Relaxed structures from a DFT study of N on Ge's site next to N on Ge's site in Ge (Fd-3m); at the measured lattice

They can include metastable forms, forms that only their symmetry keeps from distorting, and reference structures, such as a clean host or a free molecule. Many lattices were held, and may come from another functional. Learned potentials proposed many of the starting structures, and made any amorphous part.

A supercell with the defect (214 Ge and 2 N atoms), relaxed in r2SCAN:
216
Lattice="-16.9712 0.0001 0 -0.0001 16.9732 0 0 0 -16.9735" pbc="T T T"
Ge -2.236 9.079 -16.627
Ge -4.962 0.713 -16.254
Ge -16.318 0.76 -16.265
Ge -13.45 3.542 -16.264
Ge -2.268 3.663 -16.275
Ge -16.271 6.371 -16.273
Ge -10.601 6.353 -16.254
Ge -7.651 9.047 -16.276
Ge -13.434 9.189 -16.275
Ge -16.27 12.017 -16.284
Ge -10.554 11.969 -16.264
Ge -4.944 12.016 -16.272
Ge -13.439 14.848 -16.267
Ge -7.773 14.837 -16.264
Ge -2.127 14.853 -16.275
Ge -10.61 0.704 -16.25
Ge -7.797 3.518 -16.202
N -5.3 6.014 -15.915
Ge -3.896 5.065 -14.966
Ge -6.249 7.419 -14.967
Ge -0.834 7.77 -14.999
Ge -3.545 10.481 -14.999
Ge -0.795 2.209 -14.87
Ge -14.864 4.955 -14.856
Ge -12.023 7.772 -14.857
Ge -9.105 10.52 -14.87
Ge -14.865 10.597 -14.87
Ge -12.007 13.404 -14.866
Ge -6.36 13.423 -14.856
Ge -0.718 13.422 -14.87
Ge -14.883 16.281 -14.866
Ge -3.544 16.265 -14.857
Ge -12.047 2.11 -14.849
Ge -6.402 2.079 -14.814
Ge -9.235 4.913 -14.814
Ge -9.205 16.241 -14.849
Ge -2.268 6.374 -13.565
Ge -4.941 9.047 -13.565
Ge -16.352 9.176 -13.526
Ge -2.14 11.935 -13.526
Ge -13.462 0.698 -13.435
Ge -7.806 0.663 -13.41
Ge -2.14 0.723 -13.448
Ge -16.295 3.547 -13.449
Ge -10.652 3.508 -13.41
Ge -5.014 3.518 -13.419
Ge -7.797 6.301 -13.419
Ge -13.45 6.363 -13.443
Ge -10.592 9.176 -13.448
Ge -13.444 12.005 -13.449
Ge -7.767 11.992 -13.448
Ge -16.282 14.843 -13.449
Ge -10.617 14.825 -13.436
Ge -4.952 14.837 -13.443
Ge -0.795 4.969 -12.111
Ge -14.903 7.781 -12.077
Ge -6.346 10.52 -12.111
Ge -0.718 10.597 -12.054
Ge -3.534 13.384 -12.077
Ge -14.876 2.127 -12.028
Ge -9.209 2.105 -12.007
Ge -3.553 2.127 -12.028
Ge -12.047 4.948 -12.011
Ge -6.402 4.913 -11.98
Ge -9.187 7.762 -12.028
Ge -3.541 7.774 -12.03
Ge -12.013 10.597 -12.041
Ge -14.851 13.437 -12.042
Ge -9.187 13.411 -12.028
Ge -6.367 16.241 -12.011
Ge -12.032 16.256 -12.027
Ge -0.718 16.274 -12.041
Ge -16.318 6.363 -10.661
Ge -4.952 11.969 -10.661
Ge -16.283 0.708 -10.61
Ge -10.622 0.693 -10.594
Ge -4.966 0.704 -10.605
Ge -13.462 3.534 -10.599
Ge -7.806 3.508 -10.564
Ge -2.139 3.547 -10.624
Ge -10.61 6.349 -10.605
Ge -4.962 6.353 -10.615
Ge -13.45 9.179 -10.642
Ge -7.768 9.176 -10.624
Ge -2.126 9.189 -10.623
Ge -16.27 12.018 -10.635
Ge -10.606 12.004 -10.609
Ge -13.444 14.843 -10.611
Ge -7.78 14.825 -10.599
Ge -2.136 14.837 -10.642
Ge -12.032 2.125 -9.183
Ge -6.367 2.11 -9.169
Ge -0.718 2.14 -9.202
Ge -9.205 4.948 -9.169
Ge -14.883 4.965 -9.209
Ge -3.544 4.956 -9.193
Ge -12.018 7.779 -9.198
Ge -6.359 7.771 -9.193
Ge -0.713 7.782 -9.209
Ge -14.84 10.611 -9.221
Ge -9.175 10.597 -9.202
Ge -3.533 10.603 -9.209
Ge -12.012 13.435 -9.203
Ge -6.35 13.404 -9.209
Ge -0.705 13.447 -9.221
Ge -14.852 16.275 -9.203
Ge -9.189 16.256 -9.183
Ge -3.536 16.27 -9.198
Ge -13.444 0.709 -7.771
Ge -7.78 0.698 -7.753
Ge -2.135 0.741 -7.765
Ge -16.282 3.547 -7.772
Ge -10.616 3.534 -7.753
Ge -4.952 3.542 -7.765
Ge -13.439 6.366 -7.776
Ge -7.773 6.363 -7.765
Ge -2.126 6.373 -7.781
Ge -16.252 9.197 -7.805
Ge -10.574 9.18 -7.765
Ge -4.942 9.189 -7.781
Ge -13.425 12.019 -7.79
Ge -7.767 12.005 -7.772
Ge -2.118 12.035 -7.805
Ge -10.605 14.843 -7.771
Ge -4.949 14.848 -7.776
Ge -16.268 14.862 -7.79
Ge -14.85 2.141 -6.364
Ge -6.359 4.955 -6.351
Ge -14.847 7.796 -6.368
Ge -3.523 7.792 -6.359
Ge -11.994 10.611 -6.375
Ge -0.679 10.636 -6.41
Ge -9.174 13.437 -6.364
Ge -3.52 13.44 -6.368
Ge -14.835 13.452 -6.38
Ge -12.012 16.275 -6.363
Ge -0.705 16.293 -6.375
Ge -9.187 2.127 -6.339
Ge -3.534 2.176 -6.312
Ge -12.006 4.965 -6.332
Ge -0.718 4.969 -6.35
Ge -9.139 7.781 -6.312
Ge -6.346 10.597 -6.35
Ge -6.35 16.281 -6.332
Ge -13.41 9.197 -4.963
Ge -2.084 9.232 -4.994
Ge -16.248 12.039 -4.967
Ge -2.119 14.877 -4.963
Ge -16.269 0.734 -4.945
Ge -10.606 0.708 -4.932
Ge -4.952 0.76 -4.896
Ge -13.444 3.547 -4.933
Ge -7.767 3.547 -4.92
Ge -2.14 3.624 -4.863
Ge -16.269 6.383 -4.945
Ge -10.554 6.363 -4.896
Ge -4.944 6.371 -4.943
Ge -7.69 9.176 -4.863
Ge -10.581 12.018 -4.945
Ge -4.933 12.017 -4.946
Ge -7.767 14.844 -4.933
Ge -13.425 14.862 -4.947
Ge -0.689 7.844 -3.555
Ge -14.805 10.636 -3.564
Ge -3.472 10.627 -3.555
Ge -0.679 13.482 -3.564
Ge -12.013 2.14 -3.525
Ge -0.718 2.153 -3.525
Ge -14.865 4.969 -3.525
Ge -12.006 7.782 -3.531
Ge -9.162 10.598 -3.525
Ge -11.994 13.447 -3.538
Ge -6.346 13.422 -3.525
Ge -14.84 16.293 -3.538
Ge -9.175 16.274 -3.525
Ge -3.533 16.281 -3.531
Ge -6.346 2.21 -3.448
Ge -9.105 4.969 -3.448
Ge -3.544 5.098 -3.409
Ge -6.217 7.771 -3.409
Ge -16.221 9.232 -2.16
Ge -2.084 12.066 -2.16
Ge -13.45 0.741 -2.107
Ge -7.767 0.723 -2.104
Ge -2.126 0.721 -2.117
Ge -10.591 3.547 -2.104
Ge -16.352 3.624 -2.104
Ge -13.434 6.373 -2.117
Ge -10.593 9.189 -2.118
Ge -7.69 11.935 -2.104
Ge -13.41 12.035 -2.125
Ge -10.574 14.837 -2.107
Ge -16.252 14.877 -2.125
Ge -4.942 14.853 -2.117
Ge -4.941 3.664 -1.975
Ge -7.651 6.374 -1.975
Ge -2.236 6.726 -2.007
Ge -4.589 9.079 -2.007
N -3.186 8.129 -1.058
Ge -0.689 10.627 -0.772
Ge -9.187 2.127 -0.69
Ge -3.541 2.129 -0.702
Ge -14.903 2.176 -0.709
Ge -12.022 4.956 -0.699
Ge -0.834 5.098 -0.699
Ge -14.856 7.792 -0.72
Ge -9.185 7.774 -0.702
Ge -6.217 10.481 -0.698
Ge -12.006 10.603 -0.71
Ge -14.847 13.44 -0.723
Ge -9.139 13.385 -0.709
Ge -3.523 13.431 -0.72
Ge -12.018 16.27 -0.707
Ge -6.359 16.265 -0.699
Ge -0.712 16.281 -0.71
Ge -6.249 5.065 -0.346
